Relaxed structures: amorphous Fe49Co27B14Al10

A learned potential made each cell by melting and quenching, and DFT then relaxed it at 0 K.

A cell of the glass, with its volume free (Al10B14Co26Fe48), relaxed in r2SCAN:
98
Lattice="10.2227 0 0 0 10.2227 0 0 0 10.2227" pbc="T T T"
Fe 2.286 4.578 0.109
B 1.342 8.588 0.197
Co 2.219 0.383 0.306
Fe 4.997 8.19 0.336
Al 0.657 2.285 0.44
Co 8.447 1.627 0.685
Co 2.919 6.793 0.823
Fe 7.094 9.871 0.839
Fe 7.209 7.161 0.902
Fe 5.782 2.142 0.995
Al 0.571 6.405 0.996
B 2.925 8.85 1.057
Fe 10.154 10.192 1.138
B 8.854 3.474 1.424
Co 8.732 5.442 1.374
Fe 4.486 0.064 1.543
Fe 6.691 4.495 1.598
Fe 3.849 4.151 1.987
Al 5.051 6.283 1.964
Fe 0.732 4.204 2.219
Co 8.867 8.036 2.209
Fe 2.339 2.243 2.28
Fe 1.247 8.329 2.353
Fe 9.793 2.022 2.629
Co 3.848 8.182 2.741
B 6.099 0.489 2.794
Fe 7.318 2.155 2.829
Fe 6.273 8.631 2.792
Co 4.593 1.95 3.027
Co 2.679 0.112 3.076
Al 8.339 10.123 3.061
Fe 2.306 6.089 3.172
Fe 9.868 6.3 3.309
Fe 7.222 6.246 3.417
Co 5.825 3.879 3.562
Fe 8.605 4.061 3.589
Fe 0.508 10.22 3.589
B 9.949 8.377 3.914
Co 3.15 3.838 4.275
Co 1.087 2.218 4.416
Fe 4.681 5.673 4.49
Fe 4.572 10.201 4.458
B 3.213 1.733 4.558
Al 2.514 8.354 4.681
B 7.281 2.715 4.781
Al 0.791 4.602 4.804
Fe 5.18 7.964 4.765
Co 8.124 8.13 4.85
Co 6.83 0.458 4.887
Fe 8.989 1.394 4.918
Fe 0.515 7.104 5.306
Co 8.701 5.81 5.405
B 6.655 6.657 5.419
Fe 5.127 2.509 5.484
Co 2.173 0.32 5.592
Fe 6.712 4.553 5.658
Fe 10.209 9.59 5.779
Co 9.179 3.442 5.917
B 3.913 1.03 6.204
B 4.358 4.308 6.256
Al 2.609 5.951 6.323
Fe 2.545 2.851 6.404
Co 6.549 8.401 6.692
Co 0.401 1.511 6.772
Fe 7.232 2.234 6.793
Fe 5.057 6.325 6.84
Fe 3.877 8.891 6.802
Fe 5.674 0.27 7.069
Fe 0.099 5.6 7.148
Co 1.598 8.259 7.062
Fe 8.284 0.057 7.228
Co 7.477 6.365 7.291
Al 9.304 7.938 7.433
B 0.258 3.545 7.559
Co 5.972 4.159 7.83
Fe 8.345 4.295 7.843
Fe 4.581 2.294 7.93
Al 2.642 0.636 7.979
Co 3.517 4.396 8.14
B 1.536 4.668 8.221
B 5.103 8.215 8.361
Fe 9.272 2.012 8.584
Co 1.707 2.702 8.667
Fe 0.474 9.859 8.686
Fe 3.629 6.566 8.796
Fe 1.118 6.915 8.926
Fe 7.145 8.723 8.955
Al 6.845 1.371 9.061
Co 2.965 8.724 9.134
Fe 6.082 6.342 9.192
Co 8.691 6.298 9.293
Fe 4.788 0.058 9.373
B 8.712 0.058 9.503
Fe 10.08 4.413 9.668
Co 7.551 3.705 9.893
Fe 4.949 4.375 10.031
Fe 9.41 8.337 10.105
Fe 3.541 2.29 10.214

A cell of the glass, with its volume free (Al10B14Co28Fe50), relaxed in r2SCAN:
102
Lattice="10.3809 0 0 0 10.3809 0 0 0 10.3809" pbc="T T T"
Co 0.257 4.612 0.578
Fe 3.516 6.104 0.666
Fe 2.306 0.24 0.783
B 3.883 9.372 0.844
Co 3.715 2.245 0.943
Fe 9.876 7.125 0.886
Fe 7.736 1.038 1.097
Co 5.873 5.821 1.117
Fe 5.377 8.088 1.094
B 0.428 9.311 1.173
Co 8.401 5.254 1.337
Al 6.787 3.436 1.352
Fe 2.247 8.094 1.397
Fe 5.252 0.348 1.676
Co 9.452 2.863 1.661
B 7.004 9.457 1.655
Fe 1.704 3.302 2.04
Co 7.769 7.55 2.102
Co 0.499 1.076 2.155
Fe 9.052 9.673 2.216
Al 1.601 5.891 2.276
Al 4.113 4.266 2.488
Co 4.193 6.831 2.835
B 8.918 1.413 2.92
Co 3.721 9.302 2.913
Fe 2.947 1.387 3.056
Fe 5.696 2.183 3.087
Fe 10.024 4.68 3.092
Fe 1.293 9.55 3.071
Fe 10.246 7.716 3.166
Al 6.423 5.701 3.356
Fe 5.949 8.605 3.441
Fe 7.946 3.326 3.562
Fe 7.238 0.416 3.755
Fe 0.229 2.557 4.002
Co 8.575 6.068 4.198
Al 2.326 7.593 4.193
Fe 9.682 0.153 4.315
B 1.235 0.804 4.256
Fe 2.071 4.353 4.375
Al 8.296 8.478 4.497
Co 4.306 3.008 4.612
Al 4.715 0.402 4.702
Fe 4.279 5.47 4.742
Fe 0.449 6.174 4.906
Co 2.549 9.913 5.076
Co 2.375 2.043 5.31
Fe 6.788 4.465 5.543
Fe 4.386 8.134 5.488
Co 6.682 6.931 5.605
Fe 0.231 8.589 5.625
Fe 8.797 2.682 5.745
Fe 6.376 2.014 5.76
Fe 6.446 9.397 5.85
B 4.946 3.836 6.196
Co 0.576 0.687 6.264
Co 0.538 3.353 6.252
Fe 9.153 5.233 6.438
Co 2.533 6.5 6.353
Al 8.448 0.277 6.502
B 1.068 5.19 6.567
Fe 2.944 4.041 6.707
B 2.615 0.617 6.765
Fe 4.873 5.934 6.89
Co 4.191 1.893 7.04
Fe 2.013 8.937 7.158
B 1.847 2.198 7.335
Co 4.19 9.775 7.278
Fe 0.355 6.967 7.524
Fe 8.41 7.916 7.479
B 3.828 7.635 7.552
Co 6.176 0.562 7.718
Fe 7.155 5.788 7.665
Co 7.515 2.8 7.777
B 9.351 3.672 7.777
Fe 5.924 8.166 7.842
Co 10.089 1.843 8.103
Co 5.385 3.944 8.101
Co 10.035 9.592 8.05
B 2.245 7.25 8.286
Fe 0.922 4.134 8.509
Fe 1.787 0.546 8.686
Co 3.126 5.4 8.674
Fe 3.183 2.862 8.948
Fe 8.159 0.698 8.989
Fe 9.277 5.478 9.071
B 9.7 7.589 9.181
Fe 5.178 6.438 9.286
Al 4.207 0.522 9.481
Fe 3.516 8.389 9.486
Fe 1.06 8.737 9.634
Fe 6.111 2.104 9.729
Fe 6.987 4.638 9.704
Fe 8.879 3.083 9.847
Fe 1.324 6.361 9.9
Fe 6.378 9.624 9.856
Al 7.475 7.109 9.965
Co 10.138 0.618 10.334
Co 1.201 2.436 10.309
B 2.298 4.298 10.316
Fe 8.791 9.121 10.297
Co 4.62 4.102 10.366

A cell of the glass, with its volume free (Al10B14Co26Fe48), relaxed in r2SCAN:
98
Lattice="10.2326 0 0 0 10.2326 0 0 0 10.2326" pbc="T T T"
Fe 10.191 6.477 0.065
Co 4.956 7.775 0.213
Fe 2.499 7.623 0.256
Fe 6.712 9.464 0.439
Fe 7.2 2.309 0.507
Fe 1.036 3.995 0.469
Co 3.744 5.658 0.648
Co 5.086 1.034 0.762
Fe 7.623 6.818 0.835
Fe 8.811 0.547 0.912
Co 2.965 2.223 1.014
B 9.248 2.919 0.985
Co 0.627 1.573 1.191
Al 0.628 9.099 1.244
Co 4.989 3.715 1.271
B 2.825 4.138 1.629
B 2.29 0.527 1.825
B 8.231 8.875 1.752
Fe 7.224 4.224 1.853
B 3.918 7.17 1.943
Fe 1.574 6.165 1.968
Fe 5.73 6.145 2.101
Al 9.684 4.801 2.305
Fe 9.46 7.347 2.406
Fe 2.742 8.718 2.399
Al 5.135 9.239 2.352
Fe 7.235 0.263 2.728
Fe 5.884 2.114 2.831
B 3.784 3.138 2.839
Fe 8.899 2.254 2.883
B 7.713 6.008 2.897
Co 3.696 1.082 3.137
Fe 3.629 5.363 3.135
Fe 1.602 2.889 3.184
Co 9.408 9.811 3.189
Fe 7.32 8.002 3.507
Fe 1.368 0.126 3.551
Co 5.391 4.11 3.895
Co 4.759 7.411 3.916
Co 7.824 4.141 4.067
Fe 1.15 7.837 4.052
Al 9.236 6.189 4.544
B 9.19 8.325 4.51
Fe 3.588 9.388 4.512
Al 1.766 5.332 4.637
Co 7.384 1.921 4.7
Fe 10.023 3.707 4.728
Fe 10.036 1.391 4.832
Co 6.537 5.994 4.805
Fe 6.025 9.774 4.756
Co 3.266 3.406 4.938
B 3.108 7.31 5.038
Co 4.902 1.741 5.055
B 0.147 9.498 5.101
Al 2.387 1.187 5.5
Fe 8.266 9.983 5.582
Fe 4.229 5.506 5.775
Fe 6.048 3.562 6.174
Co 7.482 7.734 6.159
Co 2.015 8.97 6.16
Fe 4.929 7.821 6.327
Al 8.283 4.785 6.41
Co 0.301 5.401 6.402
Fe 10.057 7.784 6.385
Co 4.39 10.132 6.594
Fe 0.975 2.827 6.744
Al 8.675 2.144 6.835
Co 6.371 1.235 6.882
Fe 2.258 6.758 6.891
Fe 0.26 0.304 6.981
B 6.444 9.42 6.985
Co 2.635 4.399 7.241
Fe 3.882 2.355 7.268
Fe 6.293 5.849 7.296
B 4.886 4.294 7.802
Co 2.475 0.454 7.922
Al 8.653 9.031 7.88
B 0.411 6.477 8.074
Co 7.403 3.714 8.329
Fe 0.028 4.41 8.404
Fe 8.537 6.448 8.395
Al 3.503 8.503 8.355
Fe 4.213 6.173 8.457
Fe 0.942 8.337 8.612
Fe 6.452 7.901 8.67
Co 5.246 10.146 8.826
Fe 7.583 0.766 8.852
Fe 5.558 2.482 8.963
Fe 1.661 2.307 9.053
Co 1.95 5.779 9.202
Fe 0.213 0.209 9.347
Fe 9.458 2.333 9.288
B 3.709 1.566 9.372
Fe 3.573 3.832 9.444
Fe 6.055 5.128 9.804
Co 8.92 8.541 10.112
Fe 8.597 4.583 10.173
Fe 2.758 10.11 10.215

A cell of the glass, with its volume free (Al10B14Co28Fe50), relaxed in r2SCAN:
102
Lattice="10.3731 0 0 0 10.3731 0 0 0 10.3731" pbc="T T T"
Co 3.901 9.193 0.042
Fe 10.164 3.138 0.094
Al 4.554 1.246 0.413
B 3.587 7.184 0.425
Fe 1.672 9.358 0.809
Fe 6.378 10.108 0.929
Co 9.252 9.808 1.015
Fe 2.09 1.65 1.113
Fe 6.339 2.909 1.194
Al 1.874 4.173 1.175
Fe 8.358 6.501 1.16
Co 1.76 6.718 1.236
Fe 5.685 7.561 1.156
B 8.439 2.659 1.382
Fe 4.276 5.385 1.391
Fe 10.188 1.439 1.92
Fe 9.437 4.242 2.096
Fe 6.591 5.147 2.076
Al 10.209 8.023 2.301
Co 7.77 8.624 2.332
Fe 7.801 0.915 2.422
Fe 3.792 2.943 2.439
Fe 3.36 7.903 2.397
Al 3.587 10.343 2.351
Co 5.61 1.356 2.795
B 6.821 7.034 2.9
Fe 0.508 5.761 3.022
Co 1.248 10.181 3.111
B 2.309 1.625 3.265
Fe 2.851 5.351 3.282
Fe 7.599 3.171 3.372
Fe 1.134 3.356 3.426
B 4.832 4.613 3.359
Fe 8.562 6.224 3.506
Fe 4.985 6.738 3.612
Al 5.753 9.338 3.564
Co 1.49 7.635 3.979
Al 9.082 9.853 3.958
Co 9.57 2.031 4.108
Co 5.459 3.045 4.479
Co 6.647 5.133 4.507
Fe 3.241 9.127 4.566
Fe 4.128 1.001 4.679
Al 9.587 4.385 4.687
B 3.199 6.88 4.737
Co 7.043 0.963 4.824
Fe 3.032 3.254 4.892
Fe 7.117 7.679 4.964
Co 1.527 1.359 5.102
Al 9.794 7.336 5.338
Co 4.303 5.159 5.378
Fe 1.621 5.416 5.351
Fe 0.721 9.604 5.371
Fe 7.794 2.991 5.874
Fe 4.732 7.799 5.88
Fe 9.374 1.013 6.132
Co 5.494 10.02 6.137
B 5.904 4.083 6.188
Co 8.301 5.586 6.276
Fe 8.257 9.302 6.317
Fe 0.602 3.286 6.458
Al 1.937 7.791 6.511
Fe 5.335 2.062 6.691
Co 2.913 10.278 6.661
B 2.61 4.275 6.801
Fe 5.979 6.074 6.918
B 7.842 7.366 6.94
Co 2.9 2.217 7.011
B 10.119 9.498 7.064
Co 3.48 6.185 7.331
Co 7.297 0.922 7.548
Co 0.827 1.048 7.483
Fe 1.178 5.6 7.725
Co 6.505 8.581 7.794
Fe 7.078 3.993 7.907
Fe 4.462 4.076 7.874
Fe 9.786 7.485 7.923
Co 3.857 8.705 7.957
Fe 9.432 4.684 8.197
Co 9.242 2.346 8.274
Fe 1.231 9.35 8.417
Co 5.074 0.239 8.537
B 4.154 2.14 8.619
Fe 8.979 9.953 8.63
Co 7.395 6.348 8.694
Fe 1.708 3.256 8.866
Fe 2.729 0.699 9.13
Fe 6.178 2.331 9.21
Fe 4.909 6.992 9.178
Fe 2.142 7.447 9.209
B 6.962 10.167 9.23
Fe 3.03 5.376 9.617
B 9.042 6.503 9.623
B 5.761 8.924 9.666
Al 0.35 0.838 9.889
Fe 5.83 4.916 9.917
Co 7.752 8.352 10.038
Fe 0.357 5.551 10.112
Fe 8.117 4.24 10.243
Co 10.279 8.046 10.192
Fe 8.187 1.318 10.25
Co 3.93 3.387 10.27
